Relaxed structures: Pnma GdScO3(001) on R-3m Ba2NF(10-14)

2 cells of GdScO3(001) on 3 of Ba2NF(10-14), with [010] along [20-2-1]; the film is strained by +3.9% and +1.3% in the plane and −1.5% along its normal. The learned potential PET-MAD placed the film on the substrate, for up to three pairs of terminations. DFT then relaxed up to 6 Å on each side of the interface, with the rest of the substrate held and the rest of the film rigid, and the same atoms of each slab alone.

The interface (48 Ba, 24 F, 28 Gd, 24 N, 84 O and 28 Sc atoms), relaxed in r2SCAN+rVV10:
236
Lattice="0 8.0153 0 -11.9303 0 0 0 0 53.76" pbc="T T F"
Ba -11.925 0.511 6.89
Ba -7.949 0.511 6.89
Ba -3.972 0.511 6.89
Ba -7.96 4.147 7.117
Ba -3.983 4.147 7.117
Ba -0.006 4.147 7.117
F -9.929 6.34 7.078
F -5.952 6.34 7.078
F -1.975 6.34 7.078
N -9.937 2.205 7.239
N -5.961 2.205 7.239
N -1.984 2.205 7.239
F -11.925 0.23 9.685
F -7.948 0.23 9.685
F -3.972 0.23 9.685
Ba -9.947 2.364 9.781
Ba -5.97 2.364 9.781
Ba -1.993 2.364 9.781
N -7.954 4.272 9.801
N -3.977 4.272 9.801
N 0 4.272 9.801
Ba -9.944 6.12 9.905
Ba -5.967 6.12 9.905
Ba -1.99 6.12 9.905
Ba -7.953 4.276 12.604
Ba -3.977 4.276 12.604
Ba 0 4.276 12.604
F -9.942 2.158 12.684
F -5.965 2.158 12.684
F -1.988 2.158 12.684
N -9.942 6.165 12.684
N -5.965 6.165 12.684
N -1.988 6.165 12.684
Ba -7.953 0.039 12.764
Ba -3.977 0.039 12.764
Ba 0 0.039 12.764
Ba -9.942 6.249 15.427
Ba -5.965 6.249 15.427
Ba -1.988 6.249 15.427
N -7.953 0.123 15.507
N -3.977 0.123 15.507
N 0 0.123 15.507
F -7.953 4.131 15.507
F -3.977 4.131 15.507
F 0 4.131 15.507
Ba -9.942 2.012 15.587
Ba -5.965 2.012 15.587
Ba -1.988 2.012 15.587
Ba -7.953 0.207 18.249
Ba -3.977 0.207 18.249
Ba 0 0.207 18.249
N -9.942 2.096 18.33
N -5.965 2.096 18.33
N -1.988 2.096 18.33
F -9.942 6.104 18.33
F -5.965 6.104 18.33
F -1.988 6.104 18.33
Ba -7.953 3.985 18.41
Ba -3.977 3.985 18.41
Ba 0 3.985 18.41
Ba -9.942 2.18 21.072
Ba -5.965 2.18 21.072
Ba -1.988 2.18 21.072
F -7.953 0.061 21.152
F -3.977 0.061 21.152
F 0 0.061 21.152
N -7.953 4.069 21.152
N -3.977 4.069 21.152
N 0 4.069 21.152
Ba -9.942 5.958 21.233
Ba -5.965 5.958 21.233
Ba -1.988 5.958 21.233
Ba -11.894 4.102 23.845
F -1.914 2.027 23.948
Ba -7.949 4.139 23.926
Ba -3.969 4.149 23.873
N -1.831 5.938 23.877
Ba -4.012 7.949 23.948
N -6.017 6.022 23.981
F -6.037 2.058 24.064
N -9.951 6.146 24.068
F -9.974 1.908 24.245
Ba -0.03 7.823 24.156
Ba -7.93 7.872 24.2
N -4.228 0.19 26.385
F -8.308 3.694 26.508
F -4.181 3.928 26.505
Ba -2.172 1.902 26.821
Ba -2.086 5.989 26.785
Ba -5.764 6.197 26.811
Ba -5.964 1.925 26.928
Ba -9.793 5.895 27.04
Ba -9.88 1.557 27.16
N -7.848 7.894 27.241
N -0.643 7.96 27.56
F -0.239 3.999 27.78
O -8.631 2.186 29.285
O -2.488 2.159 29.33
O -8.617 5.551 29.292
O -2.51 5.597 29.306
Gd -7.828 7.853 29.624
Gd -1.539 7.9 29.676
O -10.089 7.883 29.759
O -5.085 3.845 29.907
Gd -1.221 3.901 30.03
O -4.103 7.864 29.981
Gd -7.343 3.875 30.107
Sc -4.322 1.851 30.224
Sc -4.329 5.858 30.219
Sc -10.351 1.844 30.394
Sc -10.354 5.899 30.365
O -10.864 3.869 30.68
O -6.399 1.4 31
O -6.4 6.302 31.005
O -0.367 1.345 31.109
O -0.383 6.366 31.082
O -3.645 1.706 32.048
O -3.65 6.008 32.045
O -9.539 1.528 32.094
O -1.905 3.866 32.14
O -9.539 6.2 32.074
O -7.896 3.863 32.189
Gd -4.99 7.864 32.58
Gd -11.023 7.865 32.731
Sc -7.531 1.829 32.781
Sc -1.606 1.86 32.764
Sc -7.534 5.897 32.783
Sc -1.614 5.874 32.764
Gd -10.122 3.869 32.994
Gd -4.113 3.862 33.071
O -7.198 7.87 33.427
O -1.351 7.872 33.407
O -11.777 2.381 33.832
O -5.804 2.41 33.837
O -5.803 5.32 33.837
O -11.772 5.363 33.825
O -8.725 2.367 34.489
O -2.76 2.367 34.489
O -8.725 5.363 34.489
O -2.76 5.363 34.489
O -10.219 7.873 34.816
O -4.254 7.873 34.816
Gd -7.221 3.865 35.387
Gd -1.256 3.865 35.387
Sc -10.587 1.862 35.481
Sc -4.622 1.862 35.481
Sc -10.588 5.868 35.481
Sc -4.623 5.868 35.481
Gd -7.991 7.873 35.575
Gd -2.026 7.873 35.575
O -10.957 3.865 36.145
O -4.992 3.865 36.145
O -6.486 1.357 36.474
O -0.52 1.357 36.474
O -6.483 6.376 36.475
O -0.518 6.376 36.475
O -9.469 1.357 37.173
O -3.503 1.357 37.173
O -9.468 6.374 37.173
O -3.503 6.374 37.173
O -7.974 3.866 37.503
O -2.009 3.866 37.503
Gd -10.973 7.872 38.074
Gd -5.008 7.872 38.074
Sc -7.605 1.863 38.166
Sc -1.64 1.863 38.166
Sc -7.606 5.869 38.166
Sc -1.641 5.869 38.166
Gd -10.204 3.865 38.257
Gd -4.239 3.865 38.257
O -7.237 7.872 38.831
O -1.272 7.872 38.831
O -11.71 2.368 39.161
O -5.745 2.368 39.161
O -11.708 5.363 39.16
O -5.743 5.363 39.16
O -8.725 2.367 39.86
O -2.76 2.367 39.86
O -8.725 5.363 39.86
O -2.76 5.363 39.86
O -10.219 7.873 40.187
O -4.254 7.873 40.187
Gd -7.221 3.865 40.759
Gd -1.256 3.865 40.759
Sc -10.587 1.862 40.852
Sc -4.622 1.862 40.852
Sc -10.588 5.868 40.852
Sc -4.623 5.868 40.852
Gd -7.991 7.873 40.946
Gd -2.026 7.873 40.946
O -10.957 3.865 41.516
O -4.992 3.865 41.516
O -6.486 1.357 41.846
O -0.52 1.357 41.846
O -6.483 6.376 41.847
O -0.518 6.376 41.847
O -9.451 1.282 42.506
O -3.486 1.282 42.506
O -9.452 6.451 42.507
O -3.487 6.451 42.507
O -7.984 3.867 42.828
O -2.019 3.867 42.828
Gd -11.022 7.875 43.387
Gd -5.057 7.875 43.387
Sc -7.674 1.871 43.496
Sc -1.709 1.871 43.496
Sc -7.676 5.859 43.495
Sc -1.71 5.859 43.495
Gd -10.195 3.861 43.694
Gd -4.229 3.861 43.694
O -7.263 7.872 44.158
O -1.298 7.872 44.158
O -11.731 2.291 44.377
O -5.766 2.291 44.377
O -11.736 5.425 44.379
O -5.771 5.425 44.379
O -8.863 2.426 45.135
O -2.898 2.426 45.135
O -8.866 5.309 45.139
O -2.901 5.309 45.139
O -10.224 7.872 45.82
O -4.258 7.872 45.82
Sc -10.888 1.886 46.132
Sc -4.923 1.886 46.132
Gd -7.315 3.869 46.107
Gd -1.35 3.869 46.107
Sc -10.885 5.84 46.129
Sc -4.92 5.84 46.129
Gd -7.881 7.87 46.205
Gd -1.915 7.87 46.205
O -11.022 3.863 46.569
O -5.057 3.863 46.569
O -6.787 1.635 46.877
O -0.822 1.635 46.877
O -6.782 6.092 46.881
O -0.817 6.092 46.881

The strained slab of Pnma GdScO3(001) alone (28 Gd, 84 O and 28 Sc atoms), relaxed in r2SCAN+rVV10:
140
Lattice="0 8.0153 0 -11.9303 0 0 0 0 30.72" pbc="T T F"
O -8.487 2.078 6.613
O -2.49 2.072 6.611
O -8.487 5.641 6.612
O -2.49 5.647 6.61
O -10.263 7.867 6.94
O -4.154 7.867 7.098
Gd -7.34 3.86 7.288
Gd -1.352 3.86 7.308
Gd -1.875 7.867 7.271
Sc -10.326 1.833 7.385
Sc -4.342 1.848 7.415
Sc -10.326 5.886 7.384
Sc -4.343 5.871 7.415
Gd -7.973 7.868 7.46
O -10.937 3.86 7.725
O -4.978 3.86 7.684
O -6.356 1.335 8.352
O -0.396 1.335 8.357
O -6.357 6.384 8.351
O -0.397 6.384 8.356
O -9.427 1.393 9.111
O -9.428 6.325 9.111
O -3.543 1.551 9.195
O -3.543 6.169 9.194
O -7.944 3.86 9.364
O -1.936 3.86 9.378
Gd -11.002 7.867 9.835
Gd -5.017 7.867 9.814
Sc -1.597 1.847 10.019
Sc -7.535 1.856 10.029
Sc -7.535 5.864 10.029
Sc -1.597 5.873 10.019
Gd -10.169 3.86 10.131
Gd -4.186 3.86 10.129
O -7.251 7.867 10.643
O -1.324 7.867 10.639
O -11.732 2.396 11.006
O -5.792 2.418 11.03
O -11.732 5.324 11.006
O -5.793 5.301 11.029
O -8.741 2.362 11.687
O -2.776 2.362 11.687
O -8.741 5.358 11.687
O -2.776 5.358 11.687
O -10.235 7.867 12.014
O -4.27 7.867 12.014
Gd -7.237 3.86 12.586
Gd -1.272 3.86 12.586
Sc -10.603 1.857 12.679
Sc -4.638 1.857 12.679
Sc -10.604 5.862 12.679
Sc -4.638 5.862 12.679
Gd -8.007 7.867 12.773
Gd -2.042 7.867 12.773
O -10.972 3.86 13.343
O -5.007 3.86 13.343
O -6.502 1.351 13.673
O -0.536 1.351 13.673
O -6.499 6.37 13.674
O -0.534 6.37 13.674
O -9.484 1.352 14.371
O -3.519 1.352 14.371
O -9.484 6.368 14.371
O -3.519 6.368 14.371
O -7.99 3.86 14.702
O -2.025 3.86 14.702
Gd -10.989 7.867 15.273
Gd -5.024 7.867 15.273
Sc -7.621 1.858 15.365
Sc -1.656 1.858 15.365
Sc -7.622 5.864 15.365
Sc -1.657 5.864 15.365
Gd -10.22 3.86 15.455
Gd -4.254 3.86 15.455
O -7.253 7.867 16.03
O -1.288 7.867 16.03
O -11.726 2.363 16.359
O -5.761 2.363 16.359
O -11.724 5.357 16.359
O -5.759 5.357 16.359
O -8.741 2.362 17.059
O -2.776 2.362 17.059
O -8.741 5.358 17.059
O -2.776 5.358 17.059
O -10.235 7.867 17.386
O -4.27 7.867 17.386
Gd -7.237 3.86 17.957
Gd -1.272 3.86 17.957
Sc -10.603 1.857 18.051
Sc -4.638 1.857 18.051
Sc -10.604 5.862 18.051
Sc -4.638 5.862 18.051
Gd -8.007 7.867 18.145
Gd -2.042 7.867 18.145
O -10.972 3.86 18.715
O -5.007 3.86 18.715
O -6.502 1.351 19.045
O -0.536 1.351 19.045
O -6.499 6.37 19.046
O -0.534 6.37 19.046
O -9.467 1.277 19.704
O -3.502 1.277 19.704
O -9.468 6.446 19.706
O -3.503 6.446 19.706
O -8 3.861 20.027
O -2.035 3.861 20.027
Gd -11.038 7.87 20.586
Gd -5.073 7.87 20.586
Sc -7.69 1.866 20.695
Sc -1.725 1.866 20.695
Sc -7.691 5.854 20.693
Sc -1.726 5.854 20.693
Gd -10.21 3.855 20.893
Gd -4.245 3.855 20.893
O -7.279 7.867 21.357
O -1.314 7.867 21.357
O -11.747 2.286 21.575
O -5.782 2.286 21.575
O -11.752 5.42 21.578
O -5.787 5.42 21.578
O -8.879 2.42 22.334
O -2.914 2.42 22.334
O -8.882 5.303 22.337
O -2.917 5.303 22.337
O -10.239 7.867 23.019
O -4.274 7.867 23.019
Sc -10.904 1.881 23.331
Sc -4.939 1.881 23.331
Gd -7.331 3.863 23.306
Gd -1.366 3.863 23.306
Sc -10.901 5.834 23.327
Sc -4.936 5.834 23.327
Gd -7.896 7.864 23.404
Gd -1.931 7.864 23.404
O -11.038 3.858 23.767
O -5.073 3.858 23.767
O -6.803 1.63 24.075
O -0.838 1.63 24.075
O -6.798 6.087 24.079
O -0.833 6.087 24.079
